Relaxed structures: P21/m ZrS3(001) on R-3m Bi2Te3(0001)

6 cells of ZrS3(001) on 7 of Bi2Te3(0001), with [010] along [10-10]; the film is strained by +4.6% and −0.3% in the plane and −1.7% along its normal. The learned potential PET-MAD placed the film on the substrate, for up to three pairs of terminations. DFT then relaxed up to 6 Å on each side of the interface, with the rest of the substrate held and the rest of the film rigid, and the same atoms of each slab alone.

The interface (42 Bi, 108 S, 63 Te and 36 Zr atoms), relaxed in r2SCAN+rVV10:
249
Lattice="0 7.6092 0 -15.3761 -3.8046 0 0 0 69.12" pbc="T T F"
Te -15.369 -3.8 6.973
Te -13.172 0.005 6.973
Te -8.779 0.005 6.973
Te -4.386 0.005 6.973
Te -10.976 3.81 6.973
Te -6.583 3.81 6.973
Te -2.189 3.81 6.973
Bi -13.173 -2.531 8.68
Bi -15.369 1.273 8.68
Bi -10.976 1.273 8.68
Bi -6.583 1.273 8.68
Bi -2.19 1.273 8.68
Bi -8.78 5.078 8.68
Bi -4.386 5.078 8.68
Te -15.373 -1.264 10.744
Te -10.979 -1.264 10.744
Te -6.586 -1.264 10.744
Te -13.176 2.54 10.744
Te -8.783 2.54 10.744
Te -4.39 2.54 10.744
Te -2.193 6.345 10.744
Bi -13.179 0 12.78
Bi -8.786 0 12.78
Bi -4.393 0 12.78
Bi 0 0 12.78
Bi -10.983 3.805 12.78
Bi -6.59 3.805 12.78
Bi -2.197 3.805 12.78
Te -13.179 -2.536 14.499
Te -10.983 1.268 14.499
Te -6.59 1.268 14.499
Te -2.197 1.268 14.499
Te -8.786 5.073 14.499
Te -4.393 5.073 14.499
Te 0 5.073 14.499
Te -10.983 -1.268 17.512
Te -6.59 -1.268 17.512
Te -13.179 2.536 17.512
Te -8.786 2.536 17.512
Te -4.393 2.536 17.512
Te 0 2.536 17.512
Te -2.197 6.341 17.512
Bi -13.18 0 19.231
Bi -8.786 0 19.231
Bi -4.393 0 19.231
Bi 0 0 19.231
Bi -10.983 3.805 19.231
Bi -6.59 3.805 19.231
Bi -2.197 3.805 19.231
Te -13.179 -2.536 21.269
Te -10.983 1.268 21.269
Te -6.59 1.268 21.269
Te -2.197 1.268 21.269
Te -8.786 5.073 21.269
Te -4.393 5.073 21.269
Te 0 5.073 21.269
Bi -10.983 -1.268 23.308
Bi -6.59 -1.268 23.308
Bi -13.179 2.536 23.308
Bi -8.786 2.536 23.308
Bi -4.393 2.536 23.308
Bi 0 2.536 23.308
Bi -2.197 6.341 23.308
Te -13.179 0 25.027
Te -8.786 0 25.027
Te -4.393 0 25.027
Te 0 0 25.027
Te -10.983 3.805 25.027
Te -6.59 3.805 25.027
Te -2.197 3.805 25.027
Te -13.179 -2.536 28.039
Te -10.983 1.268 28.039
Te -6.59 1.268 28.039
Te -2.197 1.268 28.039
Te -8.786 5.073 28.039
Te -4.393 5.073 28.039
Te 0 5.073 28.039
Bi -10.983 -1.268 29.758
Bi -6.59 -1.268 29.758
Bi -13.179 2.536 29.758
Bi -8.786 2.536 29.758
Bi -4.393 2.536 29.758
Bi 0 2.536 29.758
Bi -2.197 6.341 29.758
Te -13.177 -0.002 31.797
Te -8.786 0 31.808
Te -4.398 -0.001 31.803
Te -10.984 3.801 31.798
Te -6.591 3.8 31.802
Te -2.197 3.801 31.795
Te -0.004 7.607 31.794
Bi -13.184 -2.552 33.829
Bi -10.987 1.264 33.844
Bi -2.199 1.259 33.835
Bi -8.79 5.058 33.838
Bi -4.394 5.057 33.834
Bi -0.003 5.059 33.829
Bi -6.592 1.267 33.851
Te -15.373 -1.277 35.532
Te -10.992 -1.28 35.526
Te -6.59 -1.281 35.527
Te -13.196 2.53 35.542
Te -2.196 6.331 35.528
Te -8.795 2.529 35.562
Te -4.383 2.529 35.554
S -12.596 0.627 38.756
S -7.471 0.645 38.754
S -5.405 0.633 38.752
S -0.28 0.621 38.752
S -10.531 0.655 38.752
S -2.345 0.665 38.755
S -10.531 4.434 38.752
S -7.472 4.449 38.756
S -2.346 4.431 38.755
S -12.597 4.469 38.758
S -5.406 4.455 38.753
S -0.28 4.469 38.753
Zr -11.554 -1.258 40.279
Zr -6.439 -1.258 40.279
Zr -11.57 2.547 40.275
Zr -6.435 2.546 40.274
Zr -1.302 2.547 40.276
Zr -1.322 6.352 40.278
S -14.122 -1.258 41.198
S -8.999 -1.258 41.198
S -14.128 2.547 41.197
S -9.001 2.547 41.197
S -3.872 2.547 41.197
S -3.877 6.351 41.198
S -11.562 0.646 42.108
S -6.437 0.646 42.108
S -1.311 0.645 42.108
S -11.562 4.448 42.108
S -6.437 4.447 42.108
S -1.311 4.449 42.108
Zr -14.125 -3.161 43.029
Zr -14.125 0.644 43.029
Zr -9 0.644 43.029
Zr -3.874 0.644 43.029
Zr -9 4.449 43.029
Zr -3.874 4.449 43.029
S -13.093 -1.266 44.545
S -7.967 -1.266 44.545
S -15.154 -1.245 44.55
S -10.029 -1.245 44.55
S -13.093 2.539 44.545
S -7.967 2.539 44.545
S -2.842 2.539 44.545
S -15.154 2.559 44.55
S -10.029 2.559 44.55
S -4.904 2.559 44.55
S -2.842 6.343 44.545
S -4.904 6.364 44.55
S -11.704 0.636 47.544
S -6.579 0.636 47.544
S -1.454 0.636 47.544
S -11.704 4.44 47.544
S -6.579 4.44 47.544
S -1.454 4.44 47.544
S -13.765 -3.154 47.564
S -13.765 0.651 47.564
S -8.64 0.651 47.564
S -3.515 0.651 47.564
S -8.64 4.455 47.564
S -3.515 4.455 47.564
Zr -12.728 -1.26 49.074
Zr -7.602 -1.26 49.074
Zr -12.728 2.545 49.074
Zr -7.602 2.545 49.074
Zr -2.477 2.545 49.074
Zr -2.477 6.349 49.074
S -15.29 -1.259 49.994
S -10.164 -1.259 49.994
S -15.29 2.546 49.994
S -10.164 2.546 49.994
S -5.039 2.546 49.994
S -5.039 6.35 49.994
S -12.725 0.643 50.902
S -7.599 0.643 50.902
S -2.474 0.643 50.902
S -12.725 4.448 50.902
S -7.599 4.448 50.902
S -2.474 4.448 50.902
Zr -15.287 -3.161 51.825
Zr -15.287 0.644 51.825
Zr -10.161 0.644 51.825
Zr -5.036 0.644 51.825
Zr -10.161 4.448 51.825
Zr -5.036 4.449 51.825
S -14.254 -1.266 53.34
S -9.129 -1.266 53.34
S -11.191 -1.245 53.345
S -6.065 -1.245 53.345
S -14.254 2.539 53.34
S -9.129 2.539 53.34
S -4.003 2.539 53.34
S -11.191 2.559 53.345
S -6.065 2.559 53.345
S -0.94 2.559 53.345
S -4.003 6.343 53.34
S -0.94 6.364 53.345
S -12.866 -3.169 56.34
S -12.866 0.636 56.34
S -7.741 0.636 56.34
S -2.615 0.636 56.34
S -7.741 4.44 56.34
S -2.615 4.44 56.34
S -14.927 -3.154 56.36
S -14.927 0.651 56.36
S -9.802 0.651 56.36
S -4.676 0.651 56.36
S -9.802 4.455 56.36
S -4.676 4.455 56.36
Zr -13.889 -1.26 57.869
Zr -8.764 -1.26 57.869
Zr -13.889 2.545 57.869
Zr -8.764 2.545 57.869
Zr -3.639 2.545 57.869
Zr -3.639 6.349 57.869
S -11.325 -1.263 58.804
S -6.199 -1.263 58.804
S -11.325 2.542 58.804
S -6.199 2.542 58.804
S -1.074 2.542 58.804
S -1.074 6.347 58.804
S -13.889 -3.163 59.688
S -13.889 0.641 59.688
S -8.763 0.641 59.688
S -3.638 0.641 59.688
S -8.763 4.446 59.688
S -3.638 4.446 59.688
Zr -11.325 0.641 60.629
Zr -6.2 0.641 60.629
Zr -1.074 0.641 60.629
Zr -11.325 4.446 60.629
Zr -6.2 4.446 60.629
Zr -1.074 4.446 60.629
S -12.361 -1.256 62.143
S -7.236 -1.256 62.143
S -12.361 2.549 62.143
S -7.236 2.549 62.143
S -2.111 2.549 62.143
S -2.111 6.353 62.143
S -10.301 -1.269 62.154
S -5.175 -1.269 62.154
S -10.301 2.536 62.154
S -5.175 2.536 62.154
S -0.05 2.536 62.154
S -0.05 6.34 62.154

The strained slab of P21/m ZrS3(001) alone (108 S and 36 Zr atoms), relaxed in r2SCAN+rVV10:
144
Lattice="0 7.6092 0 -15.3761 -3.8046 0 0 0 38.4" pbc="T T F"
S -10.533 0.648 7.498
S -5.408 0.648 7.498
S -0.282 0.648 7.498
S -12.6 0.653 7.504
S -7.474 0.653 7.504
S -2.349 0.653 7.504
S -12.6 4.458 7.504
S -10.533 4.453 7.498
S -7.475 4.458 7.504
S -5.408 4.453 7.498
S -2.349 4.458 7.504
S -0.282 4.453 7.498
Zr -11.564 -1.251 9.025
Zr -6.439 -1.252 9.025
Zr -11.564 2.553 9.025
Zr -6.439 2.553 9.025
Zr -1.313 2.553 9.025
Zr -1.313 6.358 9.025
S -14.127 -1.252 9.949
S -9.002 -1.252 9.949
S -14.127 2.553 9.949
S -9.002 2.553 9.949
S -3.876 2.553 9.949
S -3.876 6.358 9.949
S -11.564 0.651 10.856
S -6.439 0.651 10.856
S -1.313 0.651 10.856
S -11.564 4.455 10.856
S -6.439 4.455 10.856
S -1.313 4.455 10.856
Zr -14.128 -3.154 11.78
Zr -14.128 0.65 11.78
Zr -9.002 0.65 11.78
Zr -3.877 0.65 11.78
Zr -9.002 4.455 11.78
Zr -3.877 4.455 11.78
S -13.095 -1.26 13.296
S -7.97 -1.26 13.296
S -15.157 -1.239 13.3
S -10.032 -1.239 13.3
S -13.095 2.545 13.296
S -7.97 2.545 13.296
S -2.845 2.545 13.296
S -15.157 2.566 13.3
S -10.032 2.566 13.3
S -4.906 2.566 13.3
S -2.845 6.35 13.296
S -4.906 6.37 13.3
S -13.768 -3.147 16.315
S -11.707 0.642 16.295
S -6.582 0.642 16.295
S -1.456 0.642 16.295
S -13.768 0.657 16.315
S -8.643 0.657 16.315
S -3.517 0.657 16.315
S -11.707 4.446 16.295
S -6.582 4.447 16.295
S -1.456 4.447 16.295
S -8.643 4.462 16.315
S -3.517 4.462 16.315
Zr -12.73 -1.253 17.825
Zr -7.605 -1.254 17.825
Zr -12.73 2.551 17.825
Zr -7.605 2.551 17.825
Zr -2.48 2.551 17.825
Zr -2.48 6.356 17.825
S -15.292 -1.253 18.745
S -10.167 -1.253 18.745
S -15.292 2.552 18.745
S -10.167 2.552 18.745
S -5.041 2.552 18.745
S -5.041 6.357 18.745
S -12.727 0.649 19.653
S -7.602 0.649 19.653
S -2.477 0.649 19.653
S -12.727 4.454 19.653
S -7.602 4.454 19.653
S -2.477 4.454 19.653
Zr -15.289 -3.154 20.576
Zr -15.289 0.65 20.576
Zr -10.164 0.65 20.576
Zr -5.038 0.65 20.576
Zr -10.164 4.455 20.576
Zr -5.038 4.455 20.576
S -14.257 -1.26 22.091
S -9.131 -1.26 22.091
S -11.193 -1.239 22.096
S -6.068 -1.239 22.096
S -14.257 2.545 22.091
S -9.131 2.545 22.091
S -4.006 2.545 22.091
S -11.193 2.566 22.096
S -6.068 2.566 22.096
S -0.943 2.566 22.096
S -4.006 6.35 22.091
S -0.943 6.37 22.096
S -12.869 -3.163 25.091
S -14.93 -3.147 25.111
S -12.869 0.642 25.091
S -7.743 0.642 25.091
S -2.618 0.642 25.091
S -14.93 0.657 25.111
S -9.804 0.657 25.111
S -4.679 0.657 25.111
S -7.743 4.446 25.091
S -2.618 4.447 25.091
S -9.804 4.462 25.111
S -4.679 4.462 25.111
Zr -13.892 -1.254 26.62
Zr -8.767 -1.254 26.62
Zr -13.892 2.551 26.62
Zr -8.767 2.551 26.62
Zr -3.641 2.551 26.62
Zr -3.641 6.356 26.62
S -11.327 -1.256 27.555
S -6.202 -1.256 27.555
S -11.327 2.548 27.555
S -6.202 2.548 27.555
S -1.077 2.548 27.555
S -1.077 6.353 27.555
S -13.891 -3.157 28.439
S -13.891 0.648 28.439
S -8.766 0.648 28.439
S -3.641 0.648 28.439
S -8.766 4.452 28.439
S -3.641 4.452 28.439
Zr -11.328 0.648 29.38
Zr -6.202 0.648 29.38
Zr -1.077 0.648 29.38
Zr -11.328 4.452 29.38
Zr -6.202 4.452 29.38
Zr -1.077 4.452 29.38
S -10.303 -1.263 30.905
S -5.178 -1.263 30.905
S -12.364 -1.25 30.894
S -7.238 -1.25 30.894
S -10.303 2.542 30.905
S -5.178 2.542 30.905
S -0.052 2.542 30.905
S -12.364 2.555 30.894
S -7.238 2.555 30.894
S -2.113 2.555 30.894
S -0.052 6.347 30.905
S -2.113 6.36 30.894
